Relaxed structures: amorphous Si50La30Al20 oxynitride with 50% N

A learned potential made each cell by melting and quenching, and DFT then relaxed it at 0 K.

A cell of the glass, with its volume free (Al8La12N28O28Si20), relaxed in r2SCAN+rVV10:
96
Lattice="10.8799 0 0 0 10.8799 0 0 0 10.8799" pbc="T T T"
N 9.317 5.545 0.129
O 0.509 10.589 0.064
Si 10.615 2.715 0.587
N 1.218 6.067 0.845
Si 8.386 4.421 0.995
N 7.486 0.865 1.148
N 3.561 3.278 1.051
N 1.016 2.104 1.437
Si 1.076 0.406 1.534
O 7.558 7.22 1.504
La 3.773 5.465 1.57
N 2.816 0.537 1.693
N 9.491 3.309 1.668
La 8.915 9.355 1.712
Si 2.69 2.257 2.042
O 5.361 10.672 2.22
Si 0.649 6.437 2.411
O 2.611 8.892 2.393
N 10.693 7.868 2.514
Si 6.679 0.735 2.629
Al 3.73 10.25 2.742
N 0.138 10.609 2.743
N 8.007 4.885 2.763
Si 7.182 6.524 2.94
O 6.211 2.216 3.211
Si 9.544 4.084 3.186
Al 0.99 9.069 3.211
O 10.672 5.284 3.254
N 5.674 5.692 3.253
O 1.989 6.298 3.461
O 2.799 2.654 3.647
N 7.624 10.607 3.623
Al 6.518 3.927 3.667
N 7.677 7.714 4.036
O 4.006 10.464 4.44
N 9.92 3.169 4.483
La 9.794 0.809 4.572
Si 7.444 9.287 4.705
Al 4.953 6.105 4.906
O 1.152 8.686 4.934
Al 2.22 7.245 5.028
La 1.4 4.151 5.05
N 3.986 7.649 5.182
La 9.659 7.15 5.416
La 4.309 2.307 5.549
N 6.224 3.764 5.456
O 3.721 4.935 5.456
Si 4.38 9.287 5.532
O 8.851 9.523 5.601
N 6.125 9.293 5.853
O 0.901 1.106 6.023
Al 9.364 3.442 6.243
N 8.625 5.128 6.287
N 1.345 6.247 6.383
O 8.659 1.842 6.492
O 6.08 6.263 6.455
Si 7.012 4.776 6.563
N 3.432 9.794 6.854
O 0.072 3.381 7.038
La 1.138 9.902 7.143
N 2.683 2.932 7.244
Al 6.35 7.941 7.165
Si 1.135 2.153 7.306
La 7.566 0.203 7.522
La 3.649 5.819 7.667
N 10.401 7.921 7.662
Si 0.773 6.844 7.883
O 7.817 8.445 7.973
O 6.729 4.222 8.102
Si 4.222 9.573 8.296
N 4.97 7.982 8.403
O 5.37 10.739 8.377
O 2.065 7.637 8.552
N 0.99 1.237 8.745
Si 9.289 8.695 8.667
N 9.702 10.336 8.702
O 0.447 5.774 9.064
O 7.081 1.361 9.486
Si 10.583 0.554 9.621
O 4.636 4.372 9.564
Si 6.288 4.562 9.644
O 3.351 9.886 9.665
La 2.772 2.712 9.78
N 6.541 6.228 9.995
Si 5.457 7.575 10.026
O 9.148 8.198 10.24
N 9.641 1.725 10.47
O 0.491 3.8 10.49
Si 0.092 5.4 10.603
La 5.412 0.119 10.735
Al 8.094 6.871 10.721
O 6.206 8.861 10.679
Si 7.908 1.907 10.761
N 7.26 3.619 10.849
O 4.075 7.193 10.858
La 2.005 8.411 10.855

A cell of the glass, with its volume free (Al8La12N28O28Si20), relaxed in r2SCAN+rVV10:
96
Lattice="10.864 0 0 0 10.864 0 0 0 10.864" pbc="T T T"
N 6.642 4.148 0.068
O 3.52 4.508 0.083
O 7.828 1.136 0.267
Si 4.372 0.524 0.467
Al 6.579 2.379 0.556
O 9.261 3.763 0.592
Al 1.34 10.154 0.557
Al 5.023 8.388 0.675
O 5.267 10.093 1.011
O 3.222 7.992 1.352
N 8.246 8.54 1.65
O 5.793 7.193 1.801
O 3.783 1.206 1.858
La 10.789 2.752 2.035
La 4.88 4.878 1.961
N 1.275 9.838 2.348
La 7.631 10.826 2.309
N 6.146 2.399 2.442
Si 7.277 7.443 2.502
O 8.148 6.03 2.593
O 1.182 7.286 2.59
Si 2.307 8.49 2.67
N 9.788 0.5 2.881
Si 4.807 1.456 3.075
O 10.711 5.002 3.053
O 2.897 5.103 3.351
Si 0.445 0.048 3.515
N 8.653 3.452 3.55
Si 9.109 5.053 3.523
La 9.952 8.238 3.471
Al 1.338 5.83 3.565
N 1.227 1.533 3.785
Si 6.99 3.212 3.795
N 5.538 0.181 3.986
O 6.103 4.585 4.009
O 7.138 8.085 4.005
O 3.17 8.605 4.015
N 4.093 2.24 4.456
Si 2.414 1.857 4.923
O 9.17 5.987 4.864
N 0.074 9.937 4.918
O 0.941 6.646 5.091
N 6.912 2.199 5.247
La 5.291 8.965 5.245
Si 5.423 1.311 5.332
La 9.688 1.894 5.487
La 3.827 4.741 5.568
O 4.943 6.776 5.696
O 2.617 0.437 5.824
N 1.929 3.146 5.893
Al 10.353 6.52 6.07
O 9.51 8.106 6.077
La 1.963 8.726 6.248
Si 9.965 9.688 6.371
N 8.552 3.966 6.505
La 6.974 6.121 6.475
O 8.736 10.748 6.48
Si 7.114 3.094 6.766
N 5.048 0.773 6.872
N 5.767 4.095 6.907
Si 3.388 0.551 7.304
Si 1.573 2.971 7.532
N 10.61 5.654 7.628
Si 9.693 4.221 7.728
O 2.097 7.015 7.746
O 6.048 8.625 7.689
N 0.173 9.674 7.661
N 10.707 2.816 7.753
N 3.358 9.849 7.917
O 7.369 2.064 8.052
N 2.522 1.687 8.234
N 2.192 4.325 8.442
Si 1.27 5.833 8.448
La 6.548 0.05 8.663
O 5.797 6.187 8.695
Si 5.568 7.733 8.983
La 5.006 3.81 9.113
O 8.754 4.275 9.094
Si 10.853 9.571 9.313
Si 2.998 9.413 9.461
La 9.55 1.986 9.78
O 9.394 8.991 9.782
Al 1.813 1.328 9.88
N 4.067 8.065 9.89
N 1.433 8.772 10.075
N 0.277 0.218 10.205
N 1.334 5.864 10.22
O 6.542 8.346 10.229
Si 2.024 4.273 10.255
N 5.257 1.555 10.365
Si 8.22 4.737 10.625
O 8.451 6.317 10.646
N 2.956 10.781 10.599
Al 2.358 7.275 10.671
Al 8.302 8.022 10.743
N 1.268 2.842 10.768

A cell of the glass, with its volume free (Al8La12N28O28Si20), relaxed in r2SCAN+rVV10:
96
Lattice="10.7705 0 0 0 10.7705 0 0 0 10.7705" pbc="T T T"
Si 1.04 1.141 0.283
La 2.534 4.194 0.626
La 2.048 8.415 0.659
N 10.288 4.513 0.797
Si 8.649 3.907 0.862
N 7.648 7.839 0.959
O 7.762 0.321 1.094
Al 9.543 7.755 1.083
Si 8.88 1.451 1.154
O 2.112 1.998 1.212
O 5.309 2.717 1.172
N 7.243 4.884 1.177
O 4.59 5.267 1.392
N 10.457 0.916 1.454
N 0.014 8.903 1.588
Si 5.707 4.128 1.816
O 5.403 10.31 1.764
O 1.37 6.034 2.009
Si 7.632 6.505 1.952
O 8.612 2.794 2.143
Si 10.63 5.463 2.257
O 3.759 8.14 2.403
N 9.259 6.391 2.484
Si 10.344 10.185 2.487
Al 7.088 10.462 2.644
Si 4.431 9.556 2.842
O 6.608 6.563 3.259
O 2.841 3.675 3.38
O 5.851 4.022 3.429
N 8.847 10.091 3.378
N 3.335 10.642 3.545
O 10.697 4.45 3.601
La 1.04 2.238 3.673
La 3.266 5.987 3.651
O 5.805 9.074 3.819
O 6.57 0.836 3.873
N 0.537 10.494 3.973
La 4.706 2.073 4.203
La 8.062 4.086 4.341
Si 6.182 7.594 4.459
Si 2.135 10.052 4.598
Si 9.799 10.004 4.862
O 9.703 2.583 5.116
O 1.209 6.178 5.063
N 2.463 8.447 5.15
Si 0.242 4.898 5.258
N 4.899 7.005 5.433
N 10.224 8.516 5.52
N 7.323 7.824 5.653
O 1.148 3.696 5.864
N 9.53 5.441 5.87
La 6.745 10.429 5.91
O 2.095 0.224 6.01
Al 9.016 7.309 5.965
Al 0.98 7.717 5.985
N 9.138 0.179 6.119
O 4.85 0.758 6.093
N 7.254 2.499 6.098
Si 3.629 7.841 6.245
Si 8.847 1.831 6.286
O 4.736 3.554 6.557
Al 6.294 6.837 6.886
Al 3.586 0.093 7.034
Si 6.289 3.554 7.031
N 6.937 5.132 7.128
O 3.018 6.474 7.095
N 3.994 9.084 7.366
Al 8.751 5.295 7.565
La 2.675 3.44 7.736
O 8.865 7.076 7.794
N 0.973 7.838 7.886
N 9.037 2.016 8.037
La 0.548 10.72 8.232
O 3.181 1.182 8.328
Si 2.135 6.732 8.548
N 5.934 7.524 8.55
O 6.501 3.154 8.692
Al 10.12 7.896 8.753
Si 4.476 8.38 8.874
Si 7.592 1.98 9.022
N 9.613 4.517 8.975
O 6.768 0.63 9.089
O 9.552 9.531 9.058
Si 9.921 2.862 9.23
N 1.465 5.306 9.302
O 3.923 3.877 9.62
N 3.374 7.274 9.594
N 0.581 2.152 9.69
La 5.548 5.474 9.759
La 7.291 9.236 9.928
O 4.821 9.568 9.933
Si 10.664 5.435 9.992
N 10.29 7.025 10.34
N 1.817 10.56 10.436
La 4.238 0.952 10.52
N 8.582 2.509 10.485

A cell of the glass, with its volume free (Al8La12N28O28Si20), relaxed in r2SCAN+rVV10:
96
Lattice="10.9969 0 0 0 10.9969 0 0 0 10.9969" pbc="T T T"
N 8.544 9.583 0.087
O 3.734 0.56 0.25
O 2.644 5.598 0.347
Si 6.418 7.353 0.317
O 5.772 8.828 0.294
Si 6.836 10.168 0.287
N 5.422 5.952 0.479
O 10.26 7.433 0.578
O 0.973 2.6 0.937
La 2.307 9.85 0.854
O 4.158 3.606 1.054
Si 4.023 5.221 1.168
N 9.656 1.242 1.264
Si 9.129 8.444 1.257
O 8.856 4.774 1.524
La 0.34 5.148 1.509
N 7.714 7.414 1.455
O 7.16 2.407 1.882
N 6.675 10.688 1.909
Si 0.162 1.658 1.985
Al 8.062 0.878 2.176
La 5.048 1.755 2.21
Si 8.158 6.026 2.325
O 3.52 8.635 2.372
N 1.124 0.364 2.614
N 9.818 9.007 2.721
N 3.92 5.746 2.796
O 1.046 7.151 2.809
O 10.89 2.933 3.097
Al 2.807 7.229 3.15
N 6.848 5.596 3.293
O 9.535 6.401 3.304
La 5.728 9.094 3.49
Si 10.669 7.754 3.555
La 8.133 3.346 3.74
Si 5.272 5.506 3.785
N 8.563 0.744 3.89
Si 1.612 0.316 4.213
Al 8.99 9.9 4.211
N 5.594 2.142 4.564
O 7.664 8.762 4.627
Si 0.534 2.95 4.668
O 3.069 7.422 4.812
N 1.793 1.809 4.911
O 1.273 4.358 4.945
N 1.789 9.929 5.116
N 10.66 8.013 5.201
Si 9.197 1.124 5.42
N 4.981 5.18 5.36
N 10.117 2.588 5.51
Si 3.016 8.806 5.615
N 4.529 9.559 5.606
La 8.691 6.896 5.717
N 7.906 4.581 5.841
N 9.718 10.579 5.85
La 3.211 3.501 5.915
Si 6.247 1.887 6.096
Al 0.204 9.57 6.108
Si 6.325 4.835 6.349
N 7.947 1.787 6.472
Al 8.995 3.387 6.76
O 5.844 0.476 6.952
N 5.735 3.323 7.095
O 2.636 8.261 7.15
Si 4.94 10.074 7.148
O 6.477 6.331 7.182
O 6.077 8.936 7.792
O 8.45 8.063 7.893
N 0.55 9.93 7.936
La 7.982 10.75 8.013
N 9.798 4.029 8.209
O 1.817 4.257 8.223
Si 6.904 7.575 8.168
O 0.442 6.346 8.397
Al 2.328 9.524 8.377
N 3.894 10.409 8.429
Si 0.236 4.715 8.635
Si 5.54 3.342 8.768
La 2.793 6.479 8.832
Si 0.251 0.271 8.986
O 1.468 1.297 9.035
O 4.675 4.846 9.054
O 4.54 2.167 9.192
N 9.664 0.863 9.265
La 10.464 8.138 9.386
Al 4.712 0.448 9.726
N 6.824 3.863 9.738
N 6.79 6.858 9.69
O 2.102 8.433 9.809
N 6.51 0.167 9.982
Si 6.036 5.322 9.997
La 2.461 2.907 10.27
O 0.205 4.546 10.303
La 9.027 3.123 10.355
O 0.299 10.366 10.526
Al 9.695 0.031 10.932

A cell of the glass, with its volume free (Al8La12N28O28Si20), relaxed in r2SCAN+rVV10:
96
Lattice="10.7685 0 0 0 10.7685 0 0 0 10.7685" pbc="T T T"
Al 7.58 5.554 0.144
N 4.936 9.29 0.643
La 7.368 1.686 0.662
N 8.068 9.632 0.715
Si 6.55 8.749 0.828
O 2.312 8.696 1.242
N 6.753 4.338 1.335
Si 0.142 5.128 1.315
N 9.137 5.353 1.255
Si 0.698 8.146 1.291
N 9.951 0.901 1.426
Al 4.956 4.436 1.698
Si 3.691 9.517 1.794
N 3.348 0.423 1.861
Si 9.183 10.271 1.918
O 0.699 6.627 1.985
N 4.286 6.061 2.237
Si 8.112 4.41 2.309
O 3.843 3.08 2.421
O 6.456 8.144 2.435
N 10.408 9.06 2.394
N 6.014 1.545 2.638
La 1.193 1.607 2.612
N 0.43 4.065 2.685
Si 4.334 1.49 2.804
La 8.651 7.398 2.914
N 8.436 2.865 3.072
Si 5.111 7.219 3.113
O 4.149 8.663 3.208
O 8.288 10.484 3.26
Si 6.865 2.496 3.762
La 2.553 4.836 3.788
N 8.337 5.316 3.848
Al 9.828 3.99 3.908
Si 10.713 9.301 4.104
O 6.112 3.924 4.164
N 0.528 0.065 4.346
O 4.112 0.908 4.335
La 6.089 10.038 4.347
O 0.948 8.064 4.44
N 5.888 6.724 4.523
Si 6.816 5.324 4.789
O 9.325 8.835 4.962
O 7.022 1.603 5.123
La 9.309 1 5.284
N 1.672 2.443 5.448
N 10.034 3.742 5.645
O 1.758 5.951 5.574
O 3.831 4.438 5.792
Si 0.851 7.24 5.85
La 2.553 10.665 5.947
O 4.519 9.089 6.135
O 10.142 6.686 6.348
N 7.364 5.167 6.392
Al 9.248 5.156 6.5
N 7.057 9.805 6.527
Si 0.524 3.023 6.552
Al 3.011 3.12 6.555
La 3.912 6.635 6.72
Al 8.694 8.978 6.829
O 1.554 8.128 6.983
O 10.005 10.192 6.987
O 3.825 1.722 7.19
La 6.024 1.365 7.379
Si 5.65 9.177 7.41
N 10.277 1.979 7.601
O 1.554 3.681 7.758
Si 6.909 4.561 7.895
O 7.695 3.066 8.012
O 1.568 0.196 8.092
Si 10.721 0.354 8.126
O 9.771 4.586 8.135
N 5.745 7.611 8.12
O 5.321 4.093 8.162
N 8.571 8.182 8.531
N 5.067 10.349 8.48
Si 9.277 3.074 8.576
O 2.875 6.44 8.762
La 0.485 6.569 8.884
Si 7.177 7.263 8.98
N 7.429 5.54 9.114
O 3.212 2.948 9.542
N 9.987 0.041 9.588
Si 4.71 3.502 9.595
La 3.424 0.473 9.709
Al 1.549 3.481 9.687
O 5.575 2.166 9.929
Al 9.312 9.127 9.978
N 9.234 2.652 10.179
O 1.081 1.92 10.516
La 4.115 7.004 10.462
Si 10.285 1.376 10.61
N 0.953 4.9 10.624
N 10.728 8.114 10.581
O 4.634 4.655 10.707
N 6.845 7.313 10.737

A cell of the glass, with its volume free (Al8La12N28O28Si20), relaxed in r2SCAN+rVV10:
96
Lattice="10.8529 0 0 0 10.8529 0 0 0 10.8529" pbc="T T T"
La 8.434 1.242 0.022
Al 8.646 6.974 0.169
N 9.443 5.335 0.495
O 3.915 10.802 0.568
O 1.92 1.881 1.256
Al 3.879 7.095 1.292
Si 6.326 8.602 1.319
Si 0.323 2.463 1.424
Si 3.152 3.014 1.445
O 7.264 7.158 1.377
O 8.335 3.093 1.684
La 6.352 4.595 1.799
La 0.632 9.793 1.758
Si 9.331 4.425 1.894
O 2.258 7.662 1.932
O 10.388 1.145 2.008
O 4.64 2.551 1.962
N 4.781 8.574 2.176
N 7.453 9.597 2.167
Al 4.303 10.426 2.222
N 10.8 3.781 2.468
N 4.479 5.817 2.536
O 2.544 3.716 2.792
O 8.589 5.281 3.086
N 5.531 0.453 3.246
La 1.33 5.759 3.183
Al 3.218 8.434 3.222
O 2.842 10.141 3.239
N 10.619 8.613 3.434
Si 5.142 2.073 3.511
La 8.344 7.672 3.615
Si 6.97 10.456 3.577
O 6.425 3.05 3.835
La 9.344 2.386 4.045
O 8.179 0.55 4.182
Si 4.613 6.195 4.192
Al 2.354 2.919 4.433
N 3.184 7.196 4.526
O 6.037 7.005 4.597
N 3.98 2.153 4.72
O 0.914 1.863 4.766
N 6.773 9.458 4.937
O 0.072 6.606 5.048
Si 0.234 8.242 4.982
N 1.839 4.369 5.427
N 4.57 5.082 5.489
La 3.869 0.049 5.823
Si 6.073 8.214 5.816
N 1.633 8.911 5.932
Si 3.056 5.23 6.141
O 10.035 8.836 6.137
La 6.056 3.382 6.233
Si 2.975 7.79 6.152
O 8.648 3.016 6.348
Al 0.859 1.594 6.495
N 4.509 8.469 6.528
La 8.144 10.523 6.796
O 10.82 0.141 7.019
La 0.108 5.166 6.969
O 5.963 0.899 7.07
N 2.511 6.48 7.139
N 7.158 7.925 7.069
Si 0.456 9.439 7.118
O 2.407 1.159 7.197
N 0.152 2.762 7.702
O 6.683 4.988 7.683
Si 9.307 2.786 7.873
O 9.801 6.937 8.06
Si 8.317 7.727 8.274
O 8.575 1.493 8.512
Si 5.457 1.037 8.62
O 4.802 2.543 8.586
O 3.945 4.874 8.638
La 5.185 7.149 8.675
N 0.696 8.936 8.707
N 8.707 9.334 8.789
O 4.291 10.68 8.846
N 9.024 4.182 8.911
Si 7.454 4.983 9.113
La 1.522 1.431 9.386
Al 0.235 7.205 9.37
N 7.645 6.672 9.488
Si 4.746 3.817 9.645
N 0.807 5.43 9.558
Si 10.132 9.403 9.678
Al 2.633 5.259 9.841
N 6.259 0.718 10.058
Si 10.302 4.428 10.13
N 6.264 4.312 10.218
Si 5.078 10.342 10.339
O 10.541 10.816 10.404
O 3.491 6.65 10.515
N 5.738 8.802 10.568
N 10.768 2.869 10.673
N 3.374 3.717 10.765
N 10.16 8.076 10.805
